Relaxed surfaces of AcPdBiSb (P4/nmm)

Miller indices refer to the conventional cell with roughly a = 4.7 Å, c = 10.5 Å. A slab's termination, or an adsorbate's site, needn't be the most stable one. Unless it was free, the lattice is the bulk crystal's, which may come from another functional.

A (001) slab (2 Ac, 2 Bi, 2 Pd and 2 Sb atoms), relaxed in RPBE with the first 4 atoms held:
8
Lattice="4.743 0 0 0 4.743 0 0 0 23.585" pbc="T T F"
Bi 3.557 1.186 6.545
Bi 1.186 3.557 6.545
Ac 1.186 1.186 9.458
Sb 3.557 3.557 10.527
Pd 3.557 1.186 11.995
Pd 1.186 3.557 11.995
Sb 1.186 1.186 13.591
Ac 3.557 3.557 14.151

A (001) slab (2 Ac, 2 Bi, 2 Pd and 2 Sb atoms), relaxed in RPBE with the first 5 atoms held:
8
Lattice="4.743 0 0 0 4.743 0 0 0 23.585" pbc="T T F"
Ac 3.557 3.557 6.954
Sb 1.186 1.186 7.522
Pd 3.557 1.186 9.139
Pd 1.186 3.557 9.139
Sb 3.557 3.557 10.558
Ac 1.186 1.186 11.541
Bi 3.557 1.186 14.461
Bi 1.186 3.557 14.461

A (001) slab with C added as an adsorbate (4 Ac, 4 Bi, 1 C, 4 Pd and 4 Sb atoms), relaxed in RPBE with the first 8 atoms held:
17
Lattice="4.743 4.743 0 -4.743 4.743 0 0 0 23.585" pbc="T T F"
Bi -1.186 1.186 6.545
Bi -3.557 3.557 6.545
Bi 1.186 3.557 6.545
Bi -1.186 5.929 6.545
Ac 1.186 1.186 9.458
Ac 1.186 5.929 9.458
Sb -1.186 3.557 10.527
Sb 3.557 3.557 10.527
Pd -0.911 1.186 11.908
Pd 1.182 3.397 12.023
Pd -3.561 3.717 12.023
Pd -1.269 5.929 11.987
Sb 1.225 5.929 13.078
Sb -3.386 5.929 13.747
Ac -1.211 3.362 14.355
Ac 3.532 3.752 14.355
C 2.326 5.929 14.888

A (001) slab with C added as an adsorbate (4 Ac, 4 Bi, 1 C, 4 Pd and 4 Sb atoms), relaxed in RPBE with the first 8 atoms held:
17
Lattice="4.743 4.743 0 -4.743 4.743 0 0 0 23.585" pbc="T T F"
Bi -1.186 1.186 6.545
Bi -3.557 3.557 6.545
Bi 1.186 3.557 6.545
Bi -1.186 5.929 6.545
Ac 1.186 1.186 9.458
Ac 1.186 5.929 9.458
Sb -1.186 3.557 10.527
Sb 3.557 3.557 10.527
Pd -0.849 1.186 11.805
Pd -1.32 5.929 11.967
Pd 1.188 3.447 12.075
Pd -3.555 3.668 12.075
Sb 0.954 5.929 13.481
Sb -3.411 5.929 13.746
Ac -1.211 3.389 14.189
Ac 3.532 3.725 14.189
C -1.152 5.929 14.442

A (001) slab with C added as an adsorbate (4 Ac, 4 Bi, 1 C, 4 Pd and 4 Sb atoms), relaxed in RPBE with the first 8 atoms held:
17
Lattice="4.743 4.743 0 -4.743 4.743 0 0 0 23.585" pbc="T T F"
Bi -1.186 1.186 6.545
Bi -3.557 3.557 6.545
Bi 1.186 3.557 6.545
Bi -1.186 5.929 6.545
Ac 1.186 1.186 9.458
Ac 1.186 5.929 9.458
Sb -1.186 3.557 10.527
Sb 3.557 3.557 10.527
Pd -1.186 1.186 11.807
Pd -1.186 5.929 11.963
Pd -3.557 3.557 12.08
Pd 1.186 3.557 12.08
Sb -3.374 5.929 13.598
Sb 1.002 5.929 13.598
Ac -1.186 3.39 14.2
Ac 3.557 3.724 14.2
C -1.186 5.929 14.443

A (001) slab (4 Ac, 4 Bi, 4 Pd and 4 Sb atoms), relaxed in RPBE with the first 8 atoms held:
16
Lattice="4.743 4.743 0 -4.743 4.743 0 0 0 23.585" pbc="T T F"
Bi -1.186 1.186 6.545
Bi -3.557 3.557 6.545
Bi 1.186 3.557 6.545
Bi -1.186 5.929 6.545
Ac 1.186 1.186 9.458
Ac 1.186 5.929 9.458
Sb -1.186 3.557 10.527
Sb 3.557 3.557 10.527
Pd -0.984 1.186 11.983
Pd 1.186 3.357 11.983
Pd -3.557 3.758 11.983
Pd -1.386 5.929 11.983
Sb 1.187 5.929 13.466
Sb 1.187 1.186 13.778
Ac -1.185 3.557 14.132
Ac 3.558 3.557 14.132

A (001) slab with CH3 added as an adsorbate (4 Ac, 4 Bi, 1 C, 3 H, 4 Pd and 4 Sb atoms), relaxed in RPBE with the first 10 atoms held:
20
Lattice="4.743 4.743 0 -4.743 4.743 0 0 0 23.585" pbc="T T F"
Ac -1.186 3.557 6.954
Ac 3.557 3.557 6.954
Sb 1.186 1.186 7.522
Sb 1.186 5.929 7.522
Pd -1.186 1.186 9.139
Pd -3.557 3.557 9.139
Pd 1.186 3.557 9.139
Pd -1.186 5.929 9.139
Sb -1.186 3.557 10.558
Sb 3.557 3.557 10.558
Ac -3.557 5.886 11.528
Ac 1.185 5.955 11.527
Bi -1.231 1.401 14.381
Bi -1.146 6.132 14.377
Bi 1.194 3.448 14.575
Bi 1.182 8.186 14.562
C 1.218 3.471 16.894
H 1.02 2.453 17.238
H 2.211 3.814 17.199
H 0.434 4.165 17.211

A (001) slab with CH3 added as an adsorbate (4 Ac, 4 Bi, 1 C, 3 H, 4 Pd and 4 Sb atoms), relaxed in RPBE with the first 8 atoms held:
20
Lattice="4.743 4.743 0 -4.743 4.743 0 0 0 23.585" pbc="T T F"
Bi -1.186 1.186 6.545
Bi -3.557 3.557 6.545
Bi 1.186 3.557 6.545
Bi -1.186 5.929 6.545
Ac 1.186 1.186 9.458
Ac 1.186 5.929 9.458
Sb -1.186 3.557 10.527
Sb 3.557 3.557 10.527
Pd 1.218 3.573 11.969
Pd 3.557 5.895 11.973
Pd -1.188 5.959 11.967
Pd 1.155 8.319 11.97
Sb 1.188 1.201 13.459
Sb 1.181 5.943 13.457
Ac 3.557 3.572 14.179
Ac -1.19 3.563 14.415
C -1.199 3.549 17.048
H -1.099 2.532 17.478
H -2.13 3.962 17.486
H -0.376 4.142 17.496

A (001) slab with CH3 added as an adsorbate (4 Ac, 4 Bi, 1 C, 3 H, 4 Pd and 4 Sb atoms), relaxed in RPBE with the first 8 atoms held:
20
Lattice="4.743 4.743 0 -4.743 4.743 0 0 0 23.585" pbc="T T F"
Bi -1.186 1.186 6.545
Bi -3.557 3.557 6.545
Bi 1.186 3.557 6.545
Bi -1.186 5.929 6.545
Ac 1.186 1.186 9.458
Ac 1.186 5.929 9.458
Sb -1.186 3.557 10.527
Sb 3.557 3.557 10.527
Pd -1.19 5.938 11.908
Pd -1.182 1.182 11.975
Pd 1.19 3.543 11.983
Pd 1.181 8.294 11.984
Sb 1.035 5.919 13.441
Sb -3.406 5.919 13.451
Ac -1.186 3.27 14.315
Ac 3.556 3.829 14.309
C -1.196 1.282 16.364
H -0.302 1.804 16.772
H 2.655 6.563 16.757
H 3.532 5.083 16.957

A (001) slab (4 Ac, 4 Bi, 4 Pd and 4 Sb atoms), relaxed in RPBE with the first 8 atoms held:
16
Lattice="4.743 4.743 0 -4.743 4.743 0 0 0 23.585" pbc="T T F"
Bi -1.186 1.186 6.545
Bi -3.557 3.557 6.545
Bi 1.186 3.557 6.545
Bi -1.186 5.929 6.545
Ac 1.186 1.186 9.458
Ac 1.186 5.929 9.458
Sb -1.186 3.557 10.527
Sb 3.557 3.557 10.527
Pd -1.177 1.186 11.995
Pd 1.186 3.541 11.995
Pd -3.558 3.558 11.996
Pd -1.194 5.93 11.987
Sb -3.559 5.923 13.594
Sb 1.188 5.923 13.58
Ac -1.186 3.554 14.162
Ac -1.186 8.295 14.162
